Relaxed surfaces of Ti3SiC2 (P63/mmc)

Miller indices refer to the conventional cell with roughly a = 3.1 Å, c = 17.6 Å. A slab's termination, or an adsorbate's site, needn't be the most stable one. Unless it was free, the lattice is the bulk crystal's, which may come from another functional.

A (11-20) slab with Si2Ti4 beyond the crystal's formula (28 C, 16 Si and 46 Ti atoms), relaxed in r2SCAN:
90
Lattice="5.3129 0 0 0 17.6797 0 0 0 26.9697" pbc="T T F"
C 3.635 7.558 7.447
Ti 2.035 6.366 7.536
Ti 5.205 8.779 7.513
Si 0.816 4.189 8.164
C 0.943 7.576 8.795
C 4.43 10.08 8.813
Ti 4.513 6.394 8.915
Ti 2.721 8.781 8.941
Ti 0.847 11.191 8.944
C 4.386 16.48 8.919
Ti 4.516 2.52 9.038
Si 2.945 4.438 9.026
Ti 0.696 15.3 8.979
Ti 2.767 17.644 9.02
Si 2.26 13.278 9.355
Si 5.237 13.238 10.304
C 1.747 16.453 10.329
C 3.539 1.273 10.351
Ti 1.765 2.482 10.381
Ti 1.789 6.411 10.422
C 3.568 7.553 10.432
Ti 0.034 8.803 10.449
C 1.77 10.1 10.385
Ti 3.549 11.208 10.36
Ti 3.534 15.287 10.395
Ti 5.287 17.666 10.476
Si 5.238 4.437 10.566
C 0.891 1.296 11.943
Si 2.609 4.415 11.923
Ti 2.665 8.832 11.946
C 4.434 10.125 11.937
Ti 0.895 11.237 11.935
Ti 0.895 15.275 11.926
C 4.428 16.403 11.948
Ti 2.641 0.011 11.951
Ti 4.425 2.375 11.968
Ti 4.428 6.453 11.974
C 0.895 7.557 11.957
Si 2.751 13.253 11.953
Si 0.017 13.267 13.445
Ti 0 0 13.485
C 3.538 1.287 13.499
Ti 1.767 2.379 13.491
Si 5.296 4.413 13.525
Ti 1.771 6.46 13.501
C 3.541 7.552 13.506
Ti 0 8.84 13.485
C 1.772 10.128 13.463
Ti 3.542 11.22 13.469
Ti 3.546 15.301 13.479
C 1.775 16.393 13.471
C 0.885 1.276 15.021
Ti 4.418 2.405 15.044
Si 2.561 4.426 15.016
Ti 4.418 6.443 15.035
C 0.879 7.555 15.033
Ti 2.648 8.848 15.024
C 4.418 10.123 15.012
Ti 0.885 11.227 14.996
Si 2.704 13.265 15.047
Ti 0.888 15.305 15.002
C 4.422 16.384 15.027
Ti 2.672 17.668 15.019
Si 0.075 13.243 16.404
Ti 0.026 0.013 16.494
Ti 5.279 8.876 16.521
C 1.745 10.127 16.538
Ti 3.524 11.268 16.548
C 3.566 1.227 16.641
Ti 1.779 2.393 16.574
Ti 1.764 6.472 16.61
C 3.543 7.58 16.585
Ti 3.548 15.198 16.588
C 1.774 16.407 16.619
Si 0.076 4.442 16.666
Si 3.053 4.402 17.615
Ti 2.546 0.036 17.95
Si 2.368 13.242 17.943
Ti 0.797 15.16 17.932
Ti 4.617 2.38 17.991
Ti 4.466 6.489 18.026
Ti 2.592 8.898 18.029
C 0.927 1.2 18.05
Ti 0.8 11.285 18.055
C 0.883 7.599 18.156
C 4.37 10.104 18.175
Si 4.497 13.491 18.806
Ti 3.278 11.313 19.433
Ti 0.108 8.9 19.457
C 1.678 10.122 19.522

A (11-20) slab with SiTi5 beyond the crystal's formula (26 C, 14 Si and 44 Ti atoms), relaxed in r2SCAN:
84
Lattice="5.3129 0 0 0 17.6797 0 0 0 25.4359" pbc="T T F"
C 1.729 16.459 7.425
Ti 0.083 8.898 7.548
Ti 3.382 11.223 7.491
Ti 3.362 15.295 7.456
Ti 0.141 17.642 7.497
Si 4.866 13.226 7.743
C 0.885 1.254 8.814
C 0.893 7.614 8.822
C 4.407 10.098 8.829
Si 2.576 13.26 8.815
C 4.407 16.433 8.8
Ti 4.457 2.366 8.945
Ti 4.463 6.499 8.913
Ti 0.862 11.293 8.932
Ti 0.843 15.253 8.866
Ti 2.641 8.854 9.001
Ti 2.609 17.635 8.951
Si 2.97 4.429 9.274
Si 5.308 4.427 10.28
C 3.545 1.271 10.389
Ti 1.756 2.381 10.36
Ti 1.746 6.461 10.365
C 3.541 7.58 10.387
Ti 5.301 8.876 10.449
C 1.768 10.128 10.437
Ti 3.544 11.247 10.413
Ti 3.539 15.273 10.41
C 1.762 16.386 10.426
Ti 5.294 17.651 10.443
Si 0.069 13.263 10.463
C 0.882 1.293 11.939
Ti 4.426 2.393 11.945
Si 2.64 4.421 11.917
Ti 4.425 6.446 11.932
C 0.882 7.549 11.937
Si 2.736 13.262 11.919
Ti 2.651 -0.002 11.954
Ti 2.65 8.846 11.96
C 4.425 10.139 11.964
Ti 0.891 11.237 11.974
Ti 0.89 15.281 11.969
C 4.424 16.388 11.956
Ti 0.006 0.002 13.482
C 3.545 1.292 13.48
Ti 1.767 2.398 13.467
Si 5.234 4.418 13.517
Ti 1.766 6.442 13.462
C 3.545 7.541 13.472
Ti 0.006 8.834 13.476
C 1.774 10.131 13.499
Ti 3.544 11.233 13.504
Si 0.017 13.258 13.519
Ti 3.544 15.287 13.491
C 1.774 16.387 13.497
Ti 2.676 0.028 14.993
C 0.894 1.293 15.01
Ti 4.431 2.407 15.026
Si 2.587 4.416 14.973
Ti 4.425 6.433 15.023
C 0.889 7.551 14.999
Ti 2.669 8.804 14.987
C 4.428 10.1 15.049
C 4.425 16.408 15.047
Ti 0.911 11.219 15.071
Ti 0.901 15.299 15.076
Si 2.662 13.252 15.156
Si 4.999 13.251 16.162
Ti 0.015 8.826 16.435
Ti 0.047 0.045 16.485
Ti 1.794 6.387 16.504
Ti 3.507 11.181 16.523
Ti 3.512 15.314 16.491
C 3.562 1.247 16.636
Ti 1.813 2.427 16.57
Si 0.08 4.42 16.621
C 3.562 7.582 16.607
C 1.763 10.065 16.614
C 1.771 16.425 16.622
Si 3.104 4.454 17.693
Ti 2.516 0.037 17.939
Ti 4.587 6.457 17.945
Ti 2.574 8.782 17.888
C 0.927 1.221 18.011
Ti 4.608 2.385 17.98

A (11-20) slab with C4Ti8 beyond the crystal's formula (28 C, 12 Si and 44 Ti atoms), relaxed in r2SCAN:
84
Lattice="5.3129 0 0 0 17.6797 0 0 0 25.4359" pbc="T T F"
C 1.707 10.186 7.444
Ti 3.323 11.249 7.414
Ti 3.323 15.271 7.414
C 1.707 16.334 7.444
Ti 0.112 8.989 7.508
Ti 0.112 17.531 7.508
Si 2.646 13.26 8.748
C 0.879 1.181 8.79
C 0.879 7.659 8.79
C 4.411 10.211 8.822
C 4.411 16.308 8.822
Ti 4.467 2.307 8.908
Ti 4.467 6.533 8.908
Ti 2.61 8.935 8.937
Ti 2.61 17.584 8.937
Ti 0.884 11.326 8.975
Ti 0.884 15.194 8.975
Si 2.988 4.42 9.289
Si 0.051 4.42 10.183
Ti 1.754 2.337 10.311
Ti 1.754 6.503 10.311
C 3.545 1.228 10.36
C 3.545 7.612 10.36
Ti 5.29 8.907 10.444
C 1.767 10.172 10.447
C 1.767 16.348 10.447
Ti 5.29 17.613 10.444
Ti 3.545 11.297 10.453
Si 0.081 13.26 10.55
Ti 3.545 15.223 10.453
C 0.879 1.273 11.908
Ti 4.423 2.381 11.886
Si 2.613 4.42 11.866
Ti 4.423 6.459 11.886
C 0.879 7.567 11.908
Ti 2.655 8.858 11.946
Ti 2.655 17.661 11.946
C 4.42 10.151 11.983
Ti 0.892 11.234 12.036
Si 2.715 13.26 12.024
Ti 0.892 15.285 12.036
C 4.42 16.369 11.983
Ti 1.765 2.394 13.399
Si 5.254 4.42 13.412
Ti 1.765 6.445 13.399
Ti 0.002 0.018 13.49
C 3.55 1.311 13.453
C 3.55 7.529 13.453
Ti 0.002 8.821 13.49
C 1.778 10.113 13.528
Ti 3.546 11.221 13.55
Ti 3.546 15.299 13.55
C 1.778 16.407 13.528
Si 0.044 13.26 13.57
Si 2.576 4.42 14.886
Ti 2.679 0.067 14.992
C 0.89 1.332 14.989
Ti 4.425 2.457 14.983
Ti 4.425 6.383 14.983
C 0.89 7.508 14.989
Ti 2.679 8.773 14.992
C 4.424 10.068 15.076
Ti 0.902 11.177 15.125
Ti 0.902 15.343 15.125
C 4.424 16.452 15.076
Si 2.605 13.26 15.253
Si 4.981 13.26 16.147
Ti 0.046 0.095 16.499
Ti 1.772 2.486 16.461
Ti 1.772 6.354 16.461
Ti 0.046 8.744 16.499
Ti 3.503 11.147 16.528
Ti 3.503 15.373 16.528
C 3.558 1.371 16.614
C 3.558 7.468 16.614
C 1.778 10.021 16.646
C 1.778 16.499 16.646
Si 0.011 4.42 16.688
Ti 2.544 0.149 17.928
Ti 2.544 8.691 17.928
C 0.949 1.346 17.992
Ti 4.646 2.409 18.022
Ti 4.646 6.431 18.022
C 0.949 7.494 17.992

A (11-20) slab with C2Ti6 beyond the crystal's formula (26 C, 12 Si and 42 Ti atoms), relaxed in r2SCAN:
80
Lattice="5.3129 0 0 0 17.6797 0 0 0 25.4359" pbc="T T F"
C 1.707 16.393 7.416
Ti 3.266 15.252 7.475
Ti 0.1 17.589 7.514
Ti 0.003 8.892 7.577
C 0.878 1.214 8.802
C 0.899 7.635 8.806
C 4.443 10.137 8.839
C 4.399 16.347 8.809
Ti 4.459 2.327 8.921
Ti 4.47 6.516 8.931
Ti 0.884 11.242 8.949
Si 2.517 13.255 8.89
Ti 2.612 17.621 8.931
Ti 2.672 8.886 8.984
Ti 0.871 15.268 8.962
Si 2.981 4.424 9.315
Si 0.04 4.416 10.237
Ti 1.754 2.349 10.337
Ti 1.75 6.484 10.347
C 3.548 1.249 10.377
C 3.546 7.6 10.387
C 1.787 10.145 10.415
Ti 3.567 11.281 10.384
Si 0.195 13.242 10.419
Ti 3.548 15.23 10.423
C 1.766 16.383 10.441
Ti 0.004 8.875 10.48
Ti 5.286 17.636 10.451
C 0.88 1.28 11.924
Ti 4.428 2.396 11.915
Si 2.597 4.42 11.877
Ti 4.421 6.439 11.923
C 0.878 7.56 11.926
Ti 2.661 8.853 11.941
Ti 2.655 17.668 11.946
C 4.427 10.157 11.961
Ti 0.896 11.227 12.004
Si 2.661 13.26 11.954
Ti 0.887 15.288 12.003
C 4.419 16.368 11.971
Ti 1.77 2.391 13.433
Ti 1.761 6.452 13.432
Ti 0.001 0.012 13.49
C 3.551 1.311 13.465
Si 5.308 4.419 13.482
C 3.542 7.522 13.475
Ti 5.308 8.826 13.495
C 1.779 10.12 13.51
Ti 3.548 11.241 13.513
Ti 3.542 15.284 13.521
C 1.776 16.399 13.512
Si 0.059 13.26 13.559
Ti 2.683 0.043 14.985
C 0.89 1.297 14.995
Ti 4.421 2.449 15.013
Si 2.462 4.438 15.017
C 0.869 7.534 15.021
Ti 2.652 8.804 14.956
C 4.423 10.08 15.049
Ti 4.403 6.398 15.052
Ti 0.906 11.196 15.089
Ti 0.902 15.331 15.099
C 4.422 16.431 15.059
Si 2.616 13.264 15.199
Si 4.988 13.256 16.121
Ti 0.045 0.059 16.505
Ti 1.785 2.412 16.474
Si 0.14 4.425 16.546
Ti 1.772 6.438 16.487
Ti 5.297 8.794 16.452
Ti 3.5 11.164 16.505
Ti 3.51 15.352 16.515
C 3.571 1.332 16.627
C 3.527 7.543 16.597
C 1.758 10.045 16.63
C 1.778 16.465 16.634
Ti 2.556 0.091 17.922
Ti 2.653 8.788 17.859
C 0.949 1.286 18.02
Ti 4.703 2.428 17.961

A (11-20) slab with SiTi beyond the crystal's formula (26 C, 14 Si and 40 Ti atoms), relaxed in r2SCAN:
80
Lattice="5.3129 0 0 0 17.6797 0 0 0 23.9022" pbc="T T F"
C 3.591 1.192 7.423
Ti 1.999 6.462 7.42
C 3.641 7.551 7.374
C 1.662 10.202 7.396
Ti 1.97 2.354 7.45
Ti 5.31 8.872 7.512
Ti 3.31 11.291 7.456
Ti 5.168 17.672 7.503
Si 0.507 4.411 7.958
Si 4.668 13.397 8.104
Si 2.854 4.417 8.718
C 0.914 1.217 8.789
C 0.924 7.609 8.807
C 4.384 10.114 8.824
Si 2.446 13.251 8.841
C 4.409 16.448 8.846
Ti 4.465 2.382 8.874
Ti 4.471 6.466 8.855
Ti 2.652 8.861 8.858
Ti 0.837 11.259 8.894
Ti 2.7 0.021 8.963
Ti 0.818 15.265 8.959
Ti 3.537 15.258 10.328
C 3.54 1.278 10.418
Ti 1.765 2.405 10.4
Ti 1.788 6.445 10.375
C 3.55 7.566 10.41
Ti 5.312 8.849 10.432
C 1.761 10.123 10.424
Ti 3.525 11.25 10.407
C 1.773 16.382 10.403
Ti 0.02 0.006 10.452
Si 5.241 4.422 10.46
Si 0.058 13.268 10.497
Ti 4.425 2.382 11.941
Si 2.556 4.424 11.936
Ti 4.425 6.463 11.939
C 0.896 7.536 11.94
Ti 2.656 0 11.951
C 0.894 1.303 11.951
Ti 2.656 8.84 11.951
C 4.417 10.144 11.963
Ti 0.887 11.217 11.963
Si 2.756 13.256 11.966
Ti 0.888 15.297 11.962
C 4.419 16.377 11.952
Si 5.254 4.412 13.405
Si 0.072 13.258 13.442
C 3.539 1.298 13.499
Ti 1.788 6.43 13.495
C 3.552 7.557 13.478
Ti 0.001 8.831 13.471
C 1.763 10.114 13.492
Ti 3.525 11.235 13.527
Ti 3.548 15.274 13.502
C 1.773 16.401 13.484
Ti 5.293 17.674 13.45
Ti 1.776 2.422 13.575
Ti 4.495 2.415 14.943
Ti 2.613 17.659 14.939
Ti 4.476 6.421 15.008
Ti 2.661 8.818 15.044
Ti 0.842 11.214 15.047
Ti 0.848 15.298 15.028
C 0.903 1.232 15.056
Si 2.867 4.429 15.061
C 0.929 7.565 15.078
C 4.389 10.07 15.095
C 4.399 16.462 15.113
Si 2.459 13.262 15.185
Si 0.645 4.283 15.799
Si 4.806 13.268 15.944
Ti 0.145 0.008 16.399
Ti 2.003 6.389 16.446
Ti 0.003 8.807 16.39
C 3.651 7.478 16.506
C 1.672 10.129 16.528
Ti 3.314 11.218 16.482
Ti 3.343 15.326 16.452
C 1.722 16.488 16.48

A (11-20) slab with SiTi beyond the crystal's formula (26 C, 14 Si and 40 Ti atoms), relaxed in r2SCAN:
80
Lattice="5.3129 0 0 0 17.6797 0 0 0 25.4359" pbc="T T F"
C 1.69 16.465 7.423
Ti 3.291 15.268 7.484
Ti 0.112 17.67 7.509
Si 4.605 13.166 8.135
C 0.892 1.262 8.827
Si 2.342 13.26 8.778
C 4.378 16.445 8.791
C 0.983 7.522 8.914
C 4.342 10.102 8.917
Ti 0.682 11.213 8.889
Ti 0.816 15.294 8.884
Ti 2.605 17.65 8.94
Ti 4.471 2.362 8.956
Ti 4.634 6.446 8.975
Ti 2.664 8.833 9.052
Si 3.065 4.43 9.433
Si 0.118 4.397 10.285
Ti 3.501 11.289 10.315
C 3.552 1.263 10.393
Ti 1.769 2.366 10.381
Ti 1.799 6.458 10.408
C 3.582 7.586 10.37
Ti 0 8.85 10.411
C 1.748 10.113 10.356
Ti 3.525 15.243 10.379
C 1.756 16.401 10.421
Ti 5.282 17.647 10.448
Si 0.099 13.259 10.476
C 0.883 1.287 11.944
Ti 4.424 2.394 11.943
Ti 4.445 6.442 11.947
C 4.409 10.149 11.943
Ti 0.869 11.222 11.946
C 4.416 16.376 11.949
Ti 2.656 17.67 11.95
Si 2.606 4.419 11.98
C 0.891 7.559 11.962
Ti 2.664 8.849 11.966
Si 2.728 13.262 11.968
Ti 0.889 15.297 11.961
Ti 0.001 0.01 13.486
C 3.553 1.304 13.487
Ti 1.768 2.383 13.475
Si 5.242 4.418 13.468
Ti 1.788 6.458 13.49
C 3.56 7.531 13.493
Ti 5.305 8.83 13.47
C 1.765 10.121 13.474
Ti 3.524 11.237 13.489
Si 0.05 13.26 13.456
Ti 3.546 15.286 13.493
C 1.773 16.392 13.492
Ti 2.688 0.032 14.988
C 0.9 1.279 15.015
Si 2.557 4.42 14.96
Ti 2.657 8.829 15.025
Ti 0.858 11.222 15.028
C 4.418 16.417 15.043
Ti 4.444 2.437 15.057
Ti 4.469 6.391 15.121
C 0.908 7.566 15.08
C 4.387 10.094 15.066
Ti 0.887 15.314 15.055
Si 2.539 13.283 15.151
Si 4.905 13.25 16.003
Ti 5.306 8.847 16.383
Ti 0.051 0.029 16.496
Ti 1.975 6.467 16.547
C 3.628 7.577 16.519
C 1.674 10.158 16.522
Ti 3.335 11.233 16.461
Ti 3.498 15.318 16.48
C 3.591 1.235 16.645
Ti 1.841 2.386 16.552
C 1.765 16.418 16.609
Si 0.314 4.42 16.658
Si 3.365 4.513 17.301
Ti 2.544 0.01 17.927
C 0.967 1.215 18.013
Ti 4.678 2.411 17.952

A (11-20) slab with C2Ti4 beyond the crystal's formula (30 C, 14 Si and 46 Ti atoms), relaxed in r2SCAN:
90
Lattice="5.3129 0 0 0 17.6797 0 0 0 25.4359" pbc="T T F"
C 3.596 1.161 7.414
Ti 2.003 6.468 7.433
C 3.636 7.583 7.366
C 1.664 10.262 7.373
Ti 1.991 2.355 7.459
Ti 5.291 8.91 7.518
Ti 3.248 11.32 7.463
Ti 5.187 17.653 7.503
Si 0.505 4.409 7.901
C 0.921 1.198 8.779
Si 2.844 4.419 8.774
Ti 4.479 6.485 8.841
C 0.925 7.63 8.79
C 4.38 10.187 8.823
C 4.444 16.374 8.834
Ti 4.475 2.364 8.866
Ti 2.66 8.875 8.866
Si 2.492 13.26 8.94
Ti 2.711 17.673 8.949
Ti 0.851 11.248 8.96
Ti 0.877 15.269 8.956
C 3.553 1.261 10.416
Ti 1.774 2.395 10.364
Si 5.209 4.422 10.447
Ti 1.789 6.456 10.364
C 3.553 7.583 10.403
Ti 5.309 8.857 10.427
C 1.76 10.134 10.437
Ti 3.53 11.276 10.431
Si 0.172 13.28 10.419
Ti 3.556 15.253 10.376
C 1.778 16.368 10.406
Ti 0.026 17.673 10.444
Si 2.64 4.421 11.819
C 0.89 1.278 11.928
Ti 4.429 2.383 11.942
Ti 4.435 6.465 11.922
C 0.893 7.561 11.926
Ti 2.657 8.848 11.944
Si 2.595 13.259 11.909
C 4.425 16.376 11.949
Ti 2.664 17.671 11.946
C 4.417 10.142 11.963
Ti 0.874 11.224 11.994
Ti 0.881 15.299 12.002
Ti 1.775 2.381 13.434
Ti 1.782 6.455 13.442
Ti 5.305 0.008 13.49
C 3.544 1.304 13.487
Si 0.062 4.42 13.527
C 3.552 7.538 13.473
Ti 5.312 8.832 13.492
C 1.763 10.118 13.51
Ti 3.534 11.215 13.513
Ti 3.54 15.297 13.494
C 1.767 16.402 13.508
Si 0.017 13.259 13.617
Ti 2.63 0.006 14.992
C 0.878 1.311 15.03
Si 2.484 4.4 15.017
Ti 4.439 6.404 15.005
C 0.897 7.546 14.999
Ti 2.66 8.822 15.009
C 4.416 10.096 15.033
Si 2.761 13.257 14.989
C 4.416 16.418 15.02
Ti 4.413 2.427 15.06
Ti 0.868 11.223 15.072
Ti 0.882 15.285 15.072
Ti 5.259 0.007 16.487
Ti 1.78 2.41 16.48
Si 0.164 4.42 16.496
Ti 1.806 6.432 16.476
C 3.526 1.306 16.602
C 3.589 7.493 16.613
Ti 5.31 8.805 16.57
C 1.731 10.049 16.645
Ti 3.49 11.195 16.595
Ti 3.495 15.316 16.57
Si 5.126 13.261 16.662
C 1.735 16.482 16.657
Si 2.151 13.271 17.535
Ti 2.783 0.027 17.933
Ti 2.678 8.769 17.918
Ti 4.721 6.36 17.973
Ti 0.653 11.212 18.003
Ti 0.666 15.325 17.977
C 4.373 16.519 18.022
C 0.993 7.417 18.063
C 4.333 10.097 18.07

A (11-20) slab with Si6Ti6 beyond the crystal's formula (24 C, 18 Si and 42 Ti atoms), relaxed in r2SCAN:
84
Lattice="5.3129 0 0 0 17.6797 0 0 0 26.9697" pbc="T T F"
Si 1.054 4.501 8.438
Si 4.259 13.34 8.438
C 0.948 1.174 8.911
C 4.365 10.014 8.911
Ti 2.554 0.029 9.021
Ti 4.717 2.461 8.957
Ti 2.759 8.869 9.021
Ti 0.596 11.301 8.957
Ti 4.658 6.299 9.051
Ti 0.655 15.139 9.051
Si 3.163 4.419 9.471
Si 2.149 13.259 9.471
C 3.575 1.241 10.307
C 3.572 7.57 10.319
C 1.738 10.081 10.307
C 1.741 16.409 10.319
Ti 1.804 2.411 10.376
Ti 1.791 6.395 10.439
Ti 3.509 11.251 10.376
Ti 3.522 15.234 10.439
Ti 0.018 0.035 10.468
Ti 5.295 8.875 10.468
Si 0.113 4.404 10.671
Si 5.2 13.243 10.671
C 0.888 1.272 11.943
Ti 4.412 2.388 11.943
C 0.889 7.559 11.95
C 4.425 10.112 11.943
Ti 0.901 11.228 11.943
C 4.424 16.399 11.95
Ti 2.666 0 11.962
Si 2.527 4.42 11.981
Ti 4.42 6.453 11.955
Ti 2.647 8.84 11.962
Si 2.786 13.26 11.981
Ti 0.893 15.293 11.955
Ti 0 0 13.485
C 3.527 1.273 13.482
Ti 1.752 2.377 13.478
Si 5.213 4.42 13.485
Ti 1.752 6.463 13.491
C 3.527 7.567 13.487
Ti 0 8.84 13.485
C 1.785 10.113 13.482
Ti 3.56 11.217 13.478
Si 0.1 13.26 13.485
Ti 3.56 15.303 13.491
C 1.785 16.407 13.487
Ti 2.647 0 15.008
C 0.889 1.28 15.02
Ti 4.42 2.387 15.015
Si 2.527 4.42 14.989
Ti 4.412 6.452 15.027
C 0.888 7.568 15.027
Ti 2.666 8.84 15.008
C 4.424 10.12 15.02
Ti 0.893 11.227 15.015
Si 2.786 13.26 14.989
Ti 0.901 15.292 15.027
C 4.425 16.408 15.027
Si 0.113 4.436 16.299
Si 5.2 13.276 16.299
Ti 1.791 2.445 16.531
Ti 0.018 8.805 16.502
Ti 3.522 11.285 16.531
Ti 5.295 17.644 16.502
Ti 1.804 6.428 16.594
Ti 3.509 15.268 16.594
C 3.572 1.27 16.651
C 3.575 7.599 16.663
C 1.741 10.11 16.651
C 1.738 16.438 16.663
Si 3.163 4.421 17.498
Si 2.149 13.261 17.498
Ti 4.658 2.541 17.919
Ti 2.554 8.811 17.949
Ti 0.655 11.38 17.919
Ti 2.759 17.651 17.949
Ti 4.717 6.379 18.013
Ti 0.596 15.219 18.013
C 0.948 7.666 18.059
C 4.365 16.506 18.059
Si 1.054 4.339 18.531
Si 4.259 13.179 18.531

A (11-20) slab with Si5Ti7 beyond the crystal's formula (26 C, 18 Si and 46 Ti atoms), relaxed in r2SCAN:
90
Lattice="5.3129 0 0 0 17.6797 0 0 0 28.5034" pbc="T T F"
Si 0.965 4.414 8.467
C 4.369 10.093 8.935
Ti 2.778 8.888 9.021
Ti 0.679 11.275 9.013
Ti 2.634 0.007 9.076
Ti 4.64 2.508 9.068
Ti 4.641 6.28 9.059
Si 3.122 4.405 9.371
Si 2.028 13.37 9.643
C 3.57 1.258 10.335
C 3.576 7.575 10.312
C 1.748 10.077 10.32
Ti 1.798 2.465 10.427
Ti 1.795 6.372 10.407
Ti 3.514 11.248 10.418
Si 5.109 13.259 10.38
Ti 3.488 15.312 10.427
C 1.754 16.492 10.362
Ti 0.02 0.015 10.538
Ti 5.3 8.871 10.468
Si 0.051 4.416 10.706
Ti 0.907 15.258 11.848
C 0.897 7.563 11.942
Ti 0.9 11.264 11.922
C 4.443 16.401 11.926
Ti 2.665 0.019 11.98
C 0.893 1.274 11.966
Ti 4.418 2.372 11.963
Si 2.52 4.426 11.985
Ti 4.422 6.478 11.95
Ti 2.642 8.843 11.951
C 4.428 10.115 11.952
Si 2.8 13.274 12.004
Si 0.022 13.259 13.42
C 3.527 1.276 13.494
Ti 1.756 2.388 13.504
Si 5.285 4.423 13.45
Ti 1.758 6.463 13.488
C 3.531 7.565 13.487
Ti 0.007 8.847 13.483
C 1.773 10.129 13.475
Ti 3.553 11.216 13.485
Ti 3.549 15.302 13.478
C 1.771 16.382 13.459
Ti 0.013 17.674 13.494
Ti 2.644 0.006 15.009
C 0.885 1.298 15.045
Ti 4.42 2.378 15.025
Ti 4.416 6.464 15.018
C 0.884 7.551 15.029
Ti 2.65 8.833 15.02
C 4.438 10.115 15.016
Ti 0.898 11.216 15.015
Ti 0.9 15.292 14.999
C 4.443 16.404 15.009
Si 2.634 4.42 15.083
Si 2.685 13.256 15.053
Si 5.169 4.406 16.499
Si 0.137 13.254 16.519
Ti 3.552 15.308 16.54
C 1.763 16.406 16.538
Ti 5.304 17.661 16.523
C 3.526 1.279 16.577
Ti 1.757 6.415 16.582
C 3.541 7.565 16.552
Ti 0.014 8.837 16.552
C 1.759 10.117 16.562
Ti 3.547 11.201 16.553
Ti 1.749 2.421 16.656
Si 2.605 13.264 17.798
Ti 2.67 8.809 18.035
Ti 2.637 17.664 17.966
C 0.902 1.187 18.141
Ti 4.481 2.368 18.076
Si 2.86 4.42 18.124
Ti 4.455 6.432 18.085
Ti 0.861 11.308 18.096
Ti 0.858 15.214 18.076
C 0.909 7.602 18.183
C 4.394 10.105 18.191
C 4.4 16.422 18.168
Si 0.628 4.309 18.861
Si 4.847 13.275 19.133
Ti 3.328 11.399 19.444
Ti 3.329 15.172 19.436
Ti 0.023 17.672 19.427
Ti 1.977 6.404 19.491
Ti 5.192 8.792 19.483
C 3.6 7.587 19.569
Si 1.692 13.266 20.037

A (11-20) slab (28 C, 14 Si and 42 Ti atoms), relaxed in r2SCAN:
84
Lattice="5.3129 0 0 0 17.6797 0 0 0 23.9022" pbc="T T F"
C 3.646 1.314 7.381
Ti 2.004 2.396 7.424
Ti 2.004 6.444 7.424
C 3.646 7.526 7.381
C 1.667 10.153 7.381
Ti 3.309 11.236 7.424
Ti 3.309 15.284 7.424
C 1.667 16.366 7.381
Ti 0 0 7.51
Ti 0 8.84 7.51
Si 0.519 4.42 7.98
Si 4.794 13.26 7.98
C 0.929 1.251 8.818
Si 2.851 4.42 8.765
C 0.929 7.589 8.818
C 4.384 10.09 8.818
Si 2.462 13.26 8.765
C 4.384 16.429 8.818
Ti 2.656 0 8.864
Ti 4.475 2.387 8.87
Ti 4.475 6.453 8.87
Ti 2.656 8.84 8.864
Ti 0.838 11.227 8.87
Ti 0.838 15.293 8.87
Ti 0 0 10.43
C 3.55 1.28 10.419
Ti 1.789 2.406 10.393
Ti 1.789 6.434 10.393
C 3.55 7.56 10.419
Ti 0 8.84 10.43
C 1.762 10.12 10.419
Ti 3.524 11.246 10.393
Ti 3.524 15.274 10.393
C 1.762 16.4 10.419
Si 5.263 4.42 10.485
Si 0.05 13.26 10.485
Ti 2.656 0 11.951
C 0.901 1.301 11.951
Ti 4.432 2.374 11.951
Si 2.592 4.42 11.951
Ti 4.432 6.466 11.951
C 0.901 7.539 11.951
Ti 2.656 8.84 11.951
C 4.412 10.14 11.951
Ti 0.881 11.214 11.951
Si 2.721 13.26 11.951
Ti 0.881 15.305 11.951
C 4.412 16.379 11.951
Si 5.263 4.42 13.417
Si 0.05 13.26 13.417
Ti 0 0 13.472
C 3.55 1.28 13.484
Ti 1.789 2.406 13.509
Ti 1.789 6.434 13.509
C 3.55 7.56 13.484
Ti 0 8.84 13.472
C 1.762 10.12 13.484
Ti 3.524 11.246 13.509
Ti 3.524 15.274 13.509
C 1.762 16.4 13.484
Ti 2.656 0 15.038
Ti 4.475 2.387 15.032
Ti 4.475 6.453 15.032
Ti 2.656 8.84 15.038
Ti 0.838 11.227 15.032
Ti 0.838 15.293 15.032
C 0.929 1.251 15.084
Si 2.851 4.42 15.137
C 0.929 7.589 15.084
C 4.384 10.09 15.084
Si 2.462 13.26 15.137
C 4.384 16.429 15.084
Si 0.519 4.42 15.922
Si 4.794 13.26 15.922
Ti 0 0 16.393
Ti 0 8.84 16.393
C 3.646 1.314 16.521
Ti 2.004 2.396 16.478
Ti 2.004 6.444 16.478
C 3.646 7.526 16.521
C 1.667 10.153 16.521
Ti 3.309 11.236 16.478
Ti 3.309 15.284 16.478
C 1.667 16.366 16.521
